Relaxed crystal structures

CuMg31V15WO72 (P3), relaxed in r2SCAN:
{"group": "P3", "cell": {"a": 10.066, "c": 13.621}, "sites": [["Cu", "1c", "2/3", "1/3", 0.0259], ["Mg", "1c", "2/3", "1/3", 0.309], ["Mg", "1c", "2/3", "1/3", 0.5214], ["Mg", "1c", "2/3", "1/3", 0.8099], ["Mg", "1b", "1/3", "2/3", 0.1911], ["Mg", "1b", "1/3", "2/3", 0.4792], ["Mg", "1b", "1/3", "2/3", 0.692], ["Mg", "1b", "1/3", "2/3", 0.9781], ["W", "1a", 0, 0, 0.1482], ["V", "1a", 0, 0, 0.362], ["V", "1a", 0, 0, 0.6456], ["V", "1a", 0, 0, 0.8558], ["Mg", "3d", 0.1673, 0.3377, 0.0166], ["Mg", "3d", 0.1674, 0.3372, 0.3081], ["Mg", "3d", 0.168, 0.3357, 0.5223], ["Mg", "3d", 0.1661, 0.3333, 0.8065], ["Mg", "3d", 0.3424, 0.1711, 0.1929], ["Mg", "3d", 0.3358, 0.1665, 0.4821], ["Mg", "3d", 0.3335, 0.167, 0.6929], ["Mg", "3d", 0.3409, 0.1705, 0.979], ["V", "3d", 0.4992, -0.0014, 0.1441], ["V", "3d", 0.5012, 0.0006, 0.3551], ["V", "3d", 0.4996, 0.0001, 0.6451], ["V", "3d", 0.5013, -0.0008, 0.8543], ["O", "3d", 0.1445, 0.0024, 0.2501], ["O", "3d", 0.6428, -0.0008, 0.2505], ["O", "3d", 0.1413, 0.5017, 0.2502], ["O", "3d", 0.6384, 0.4973, 0.2511], ["O", "3d", 0.859, -0.0001, 0.7498], ["O", "3d", 0.3581, -0.0012, 0.7476], ["O", "3d", 0.8587, 0.4997, 0.7494], ["O", "3d", 0.3581, 0.4994, 0.7488], ["O", "3d", 0.0124, 0.1638, 0.9134], ["O", "3d", 0.5134, 0.1618, 0.9098], ["O", "3d", 0.0155, 0.6671, 0.9127], ["O", "3d", 0.5145, 0.6656, 0.9118], ["O", "3d", 0.1646, 0.0144, 0.5865], ["O", "3d", 0.666, 0.0159, 0.5868], ["O", "3d", 0.1651, 0.5166, 0.5858], ["O", "3d", 0.6651, 0.515, 0.5862], ["O", "3d", 0.9867, 0.8315, 0.0854], ["O", "3d", 0.484, 0.834, 0.0856], ["O", "3d", 0.9843, 0.3321, 0.0871], ["O", "3d", 0.4845, 0.337, 0.0875], ["O", "3d", 0.8365, 0.9865, 0.4141], ["O", "3d", 0.3348, 0.9845, 0.4129], ["O", "3d", 0.8349, 0.4853, 0.4137], ["O", "3d", 0.334, 0.4835, 0.4134]]}

Mg31TiIrV15O72 (P3), relaxed in r2SCAN:
{"group": "P3", "cell": {"a": 10.061, "c": 13.602}, "sites": [["Ir", "1c", "2/3", "1/3", 0.0074], ["Mg", "1c", "2/3", "1/3", 0.3052], ["Mg", "1c", "2/3", "1/3", 0.5174], ["Mg", "1c", "2/3", "1/3", 0.8025], ["Mg", "1b", "1/3", "2/3", 0.1927], ["Mg", "1b", "1/3", "2/3", 0.4783], ["Mg", "1b", "1/3", "2/3", 0.6917], ["Mg", "1b", "1/3", "2/3", 0.9816], ["Ti", "1a", 0, 0, 0.1445], ["V", "1a", 0, 0, 0.3534], ["V", "1a", 0, 0, 0.6444], ["V", "1a", 0, 0, 0.8551], ["Mg", "3d", 0.1671, 0.3306, 0.0224], ["Mg", "3d", 0.1683, 0.3326, 0.3076], ["Mg", "3d", 0.1663, 0.3334, 0.5193], ["Mg", "3d", 0.1654, 0.3314, 0.8079], ["Mg", "3d", 0.3319, 0.1662, 0.1914], ["Mg", "3d", 0.3304, 0.1657, 0.4782], ["Mg", "3d", 0.3317, 0.1661, 0.6921], ["Mg", "3d", 0.3304, 0.1656, 0.982], ["V", "3d", 0.4965, -0.0037, 0.1464], ["V", "3d", 0.4999, 0.0033, 0.3553], ["V", "3d", 0.502, 0.004, 0.6435], ["V", "3d", 0.4963, -0.0066, 0.8529], ["O", "3d", 0.1439, 0.0013, 0.2532], ["O", "3d", 0.6398, 0.0011, 0.2485], ["O", "3d", 0.1414, 0.4979, 0.2484], ["O", "3d", 0.6434, 0.5031, 0.253], ["O", "3d", 0.8585, -0.0004, 0.7493], ["O", "3d", 0.3594, 0.0017, 0.7511], ["O", "3d", 0.8592, 0.4998, 0.7471], ["O", "3d", 0.3586, 0.5007, 0.7526], ["O", "3d", 0.017, 0.1658, 0.9122], ["O", "3d", 0.5136, 0.1683, 0.9138], ["O", "3d", 0.0117, 0.6598, 0.9127], ["O", "3d", 0.5162, 0.6676, 0.9137], ["O", "3d", 0.1656, 0.0157, 0.5869], ["O", "3d", 0.6641, 0.0141, 0.5863], ["O", "3d", 0.1644, 0.5145, 0.5886], ["O", "3d", 0.666, 0.5153, 0.5855], ["O", "3d", 0.9803, 0.8221, 0.0845], ["O", "3d", 0.4848, 0.8348, 0.086], ["O", "3d", 0.9854, 0.3362, 0.0869], ["O", "3d", 0.4986, 0.3384, 0.0872], ["O", "3d", 0.8335, 0.983, 0.4144], ["O", "3d", 0.3353, 0.984, 0.4147], ["O", "3d", 0.8343, 0.4852, 0.4138], ["O", "3d", 0.3362, 0.486, 0.4116]]}

CuMg30InV16O72 (P3), relaxed in r2SCAN:
{"group": "P3", "cell": {"a": 10.068, "c": 13.619}, "sites": [["Cu", "1c", "2/3", "1/3", 0.024], ["Mg", "1c", "2/3", "1/3", 0.3078], ["Mg", "1c", "2/3", "1/3", 0.519], ["Mg", "1c", "2/3", "1/3", 0.8105], ["Mg", "1b", "1/3", "2/3", 0.1924], ["In", "1b", "1/3", "2/3", 0.4765], ["Mg", "1b", "1/3", "2/3", 0.6942], ["Mg", "1b", "1/3", "2/3", 0.9802], ["V", "1a", 0, 0, 0.1446], ["V", "1a", 0, 0, 0.355], ["V", "1a", 0, 0, 0.6461], ["V", "1a", 0, 0, 0.8565], ["Mg", "3d", 0.1646, 0.3313, 0.02], ["Mg", "3d", 0.17, 0.3336, 0.3067], ["Mg", "3d", 0.1645, 0.3285, 0.5215], ["Mg", "3d", 0.1661, 0.3328, 0.8075], ["Mg", "3d", 0.3317, 0.1637, 0.1912], ["Mg", "3d", 0.3337, 0.1686, 0.4802], ["Mg", "3d", 0.332, 0.1661, 0.6928], ["Mg", "3d", 0.3398, 0.1687, 0.9796], ["V", "3d", 0.5028, -0.0017, 0.1429], ["V", "3d", 0.4979, 0.0071, 0.3515], ["V", "3d", 0.5027, 0.0061, 0.6466], ["V", "3d", 0.4987, -0.0045, 0.8556], ["O", "3d", 0.1408, -0.0011, 0.2505], ["O", "3d", 0.6419, 0.0026, 0.2478], ["O", "3d", 0.1416, 0.5006, 0.2512], ["O", "3d", 0.643, 0.501, 0.2521], ["O", "3d", 0.8588, -0.0005, 0.75], ["O", "3d", 0.3579, -0.001, 0.7482], ["O", "3d", 0.8578, 0.4988, 0.747], ["O", "3d", 0.359, 0.4997, 0.7511], ["O", "3d", 0.0131, 0.1642, 0.9133], ["O", "3d", 0.5129, 0.1613, 0.9085], ["O", "3d", 0.0144, 0.6665, 0.9132], ["O", "3d", 0.5151, 0.6664, 0.9137], ["O", "3d", 0.1658, 0.0179, 0.587], ["O", "3d", 0.6637, 0.0145, 0.5866], ["O", "3d", 0.1646, 0.5115, 0.5882], ["O", "3d", 0.6664, 0.5154, 0.5854], ["O", "3d", 0.9843, 0.835, 0.087], ["O", "3d", 0.485, 0.8332, 0.0855], ["O", "3d", 0.9847, 0.3347, 0.0875], ["O", "3d", 0.4846, 0.3363, 0.0864], ["O", "3d", 0.8358, 0.9858, 0.4134], ["O", "3d", 0.3352, 0.9848, 0.4142], ["O", "3d", 0.8337, 0.4842, 0.4127], ["O", "3d", 0.3327, 0.4773, 0.4113]]}

LiMg30IrV16O72 (P3), relaxed in r2SCAN:
{"group": "P3", "cell": {"a": 10.048, "c": 13.575}, "sites": [["Ir", "1c", "2/3", "1/3", 0.009], ["Mg", "1c", "2/3", "1/3", 0.3078], ["Mg", "1c", "2/3", "1/3", 0.5248], ["Li", "1c", "2/3", "1/3", 0.7921], ["Mg", "1b", "1/3", "2/3", 0.1893], ["Mg", "1b", "1/3", "2/3", 0.4772], ["Mg", "1b", "1/3", "2/3", 0.6911], ["Mg", "1b", "1/3", "2/3", 0.9711], ["V", "1a", 0, 0, 0.1446], ["V", "1a", 0, 0, 0.3552], ["V", "1a", 0, 0, 0.6451], ["V", "1a", 0, 0, 0.855], ["Mg", "3d", 0.1655, 0.3351, 0.0171], ["Mg", "3d", 0.1685, 0.3336, 0.3067], ["Mg", "3d", 0.1677, 0.3337, 0.5198], ["Mg", "3d", 0.1683, 0.3352, 0.8075], ["Mg", "3d", 0.3344, 0.1663, 0.1925], ["Mg", "3d", 0.3326, 0.1649, 0.4819], ["Mg", "3d", 0.3355, 0.1677, 0.6938], ["Mg", "3d", 0.3303, 0.1676, 0.9816], ["V", "3d", 0.4951, -0.0062, 0.146], ["V", "3d", 0.5014, 0.0054, 0.3558], ["V", "3d", 0.5005, -0.0023, 0.6452], ["V", "3d", 0.5027, 0.0075, 0.8529], ["O", "3d", 0.1412, -0.0002, 0.2497], ["O", "3d", 0.6407, 0.001, 0.2477], ["O", "3d", 0.1418, 0.4987, 0.2465], ["O", "3d", 0.6422, 0.5015, 0.2537], ["O", "3d", 0.8584, 0.0002, 0.7501], ["O", "3d", 0.3583, 0.0008, 0.7515], ["O", "3d", 0.8613, 0.4991, 0.751], ["O", "3d", 0.3586, 0.5005, 0.7477], ["O", "3d", 0.0149, 0.1647, 0.9136], ["O", "3d", 0.5138, 0.1659, 0.9204], ["O", "3d", 0.0131, 0.6626, 0.9129], ["O", "3d", 0.5168, 0.6662, 0.9108], ["O", "3d", 0.1648, 0.0142, 0.5868], ["O", "3d", 0.666, 0.0161, 0.586], ["O", "3d", 0.1655, 0.515, 0.5856], ["O", "3d", 0.6653, 0.5159, 0.588], ["O", "3d", 0.9864, 0.8346, 0.0869], ["O", "3d", 0.4854, 0.8352, 0.0843], ["O", "3d", 0.9839, 0.334, 0.0876], ["O", "3d", 0.4942, 0.3355, 0.0874], ["O", "3d", 0.835, 0.9858, 0.4129], ["O", "3d", 0.3342, 0.9838, 0.4134], ["O", "3d", 0.8342, 0.485, 0.4152], ["O", "3d", 0.3359, 0.4852, 0.4103]]}

CuMg30GaV16O72 (P3), relaxed in r2SCAN:
{"group": "P3", "cell": {"a": 10.045, "c": 13.582}, "sites": [["Cu", "1c", "2/3", "1/3", 0.0258], ["Mg", "1c", "2/3", "1/3", 0.3078], ["Mg", "1c", "2/3", "1/3", 0.5207], ["Mg", "1c", "2/3", "1/3", 0.81], ["Mg", "1b", "1/3", "2/3", 0.1926], ["Ga", "1b", "1/3", "2/3", 0.4789], ["Mg", "1b", "1/3", "2/3", 0.6914], ["Mg", "1b", "1/3", "2/3", 0.9798], ["V", "1a", 0, 0, 0.1449], ["V", "1a", 0, 0, 0.3553], ["V", "1a", 0, 0, 0.6452], ["V", "1a", 0, 0, 0.8561], ["Mg", "3d", 0.1655, 0.3318, 0.0196], ["Mg", "3d", 0.1677, 0.3346, 0.3084], ["Mg", "3d", 0.1674, 0.3346, 0.5207], ["Mg", "3d", 0.1663, 0.3327, 0.8073], ["Mg", "3d", 0.3321, 0.1663, 0.1929], ["Mg", "3d", 0.3317, 0.1663, 0.4806], ["Mg", "3d", 0.3326, 0.1658, 0.6924], ["Mg", "3d", 0.3393, 0.169, 0.9804], ["V", "3d", 0.4991, -0.0022, 0.1437], ["V", "3d", 0.4987, 0.0034, 0.353], ["V", "3d", 0.5014, 0.0022, 0.6454], ["V", "3d", 0.4996, -0.003, 0.855], ["O", "3d", 0.141, -0.0007, 0.2511], ["O", "3d", 0.6408, 0, 0.252], ["O", "3d", 0.1411, 0.4997, 0.2497], ["O", "3d", 0.6429, 0.5017, 0.2529], ["O", "3d", 0.859, 0.0002, 0.7499], ["O", "3d", 0.3572, -0.0029, 0.7466], ["O", "3d", 0.8583, 0.4992, 0.7473], ["O", "3d", 0.3582, 0.4996, 0.7494], ["O", "3d", 0.0131, 0.1646, 0.9133], ["O", "3d", 0.5125, 0.1616, 0.9088], ["O", "3d", 0.0146, 0.6664, 0.9132], ["O", "3d", 0.5149, 0.6661, 0.9129], ["O", "3d", 0.1651, 0.0149, 0.5866], ["O", "3d", 0.665, 0.015, 0.5861], ["O", "3d", 0.169, 0.5195, 0.5834], ["O", "3d", 0.6654, 0.5161, 0.5853], ["O", "3d", 0.9848, 0.8348, 0.0875], ["O", "3d", 0.485, 0.8337, 0.0859], ["O", "3d", 0.9844, 0.3335, 0.0868], ["O", "3d", 0.4843, 0.3363, 0.0888], ["O", "3d", 0.8335, 0.9837, 0.4136], ["O", "3d", 0.335, 0.985, 0.4135], ["O", "3d", 0.8364, 0.4858, 0.414], ["O", "3d", 0.334, 0.4938, 0.4146]]}
